Relaxed structures from a DFT study of the aqueous cleavage of the Si-F bond of Si(OH)2F-F by acid hydrolysis with H3O⁺; 3 further explicit waters

They can include metastable forms and fragments. Learned potentials proposed many of the starting structures.

The reactants' complex (2 F, 11 H, 6 O and 1 Si atoms, charge +1, singlet), relaxed in B3LYP-D4 in a continuum of water:
20
pbc="F F F"
O -2.191 0.045 -0.67
Si -1.994 -0.985 0.54
O -0.65 -0.837 1.416
F -3.296 -0.84 1.457
F -2.02 -2.507 0.051
O 1.732 -1.742 0.182
O -0.192 0.687 -2.364
O 1.711 0.683 -0.569
O 0.503 1.594 1.584
H -1.464 0.267 -1.311
H -0.266 0.067 1.576
H 0.951 -1.689 0.772
H -0.335 1.535 -2.818
H 1.061 1.786 2.356
H -0.059 0.033 -3.071
H 2.477 -1.998 0.749
H 1.017 0.717 -1.306
H 1.301 1.141 0.232
H -0.087 2.36 1.487
H 1.802 -0.315 -0.294

The products' complex (2 F, 11 H, 6 O and 1 Si atoms, charge +1, singlet), relaxed in B3LYP-D4 in a continuum of water:
20
pbc="F F F"
O -0.544 2.192 -0.643
Si -0.721 1.628 0.849
O -1.606 0.252 0.81
F -1.496 2.767 1.663
F 1.017 -2.589 -0.031
O -0.947 -1.453 -1.148
O -0.019 0.425 -2.667
O 1.789 -1.224 1.745
O 0.655 1.274 1.651
H -0.305 1.6 -1.4
H -1.801 -0.234 1.629
H -0.573 -0.8 -1.838
H -0.159 -1.95 -0.742
H 0.916 0.334 -2.921
H -0.499 0.608 -3.493
H 1.37 -0.326 1.728
H 1.558 -1.613 2.605
H -1.312 -0.878 -0.411
H 1.356 -1.971 0.782
H 1.321 1.958 1.832

An intermediate (2 F, 11 H, 6 O and 1 Si atoms, charge +1, singlet), relaxed in B3LYP-D4 in a continuum of water:
20
pbc="F F F"
O 0.639 -0.483 1.38
Si 1.853 0.5 0.794
O 3.118 -0.03 -0.116
F 2.685 0.525 2.245
F 1.553 2.098 0.846
O -1.496 1.558 -0.896
O -2.737 -0.869 -0.803
O 0.873 0.436 -0.83
O -0.892 -2.173 0.196
H 0.714 -0.713 2.32
H 3.951 -0.146 0.365
H -1.653 2.15 -0.141
H -2.408 0.064 -0.838
H -1.71 -1.621 -0.243
H -3.518 -0.86 -0.225
H -1.65 2.102 -1.687
H -0.398 -2.616 -0.517
H 1.363 0.695 -1.629
H -0.26 -1.505 0.644
H -0.028 0.89 -0.864

An intermediate (2 F, 11 H, 6 O and 1 Si atoms, charge +1, singlet), relaxed in B3LYP-D4 in a continuum of water:
20
pbc="F F F"
O 0.167 -2.538 2.05
Si 0.511 -1.581 0.735
O 1.687 -0.355 0.832
F 1.701 -2.67 0.16
F -0.64 -0.456 1.224
O -1.78 -0.007 -1.717
O 1.231 2.059 0.616
O -0.343 -1.75 -0.726
O -0.948 2.313 -0.821
H 0.693 -3.349 2.099
H 2.585 -0.602 0.56
H -2.705 -0.137 -1.439
H -1.174 -0.775 -1.274
H -1.479 0.898 -1.37
H 1.428 1.008 0.735
H 1.074 2.45 1.495
H 0.056 -2.337 -1.388
H -0.799 2.93 -1.56
H -1.648 2.724 -0.283
H 0.383 2.176 0.072
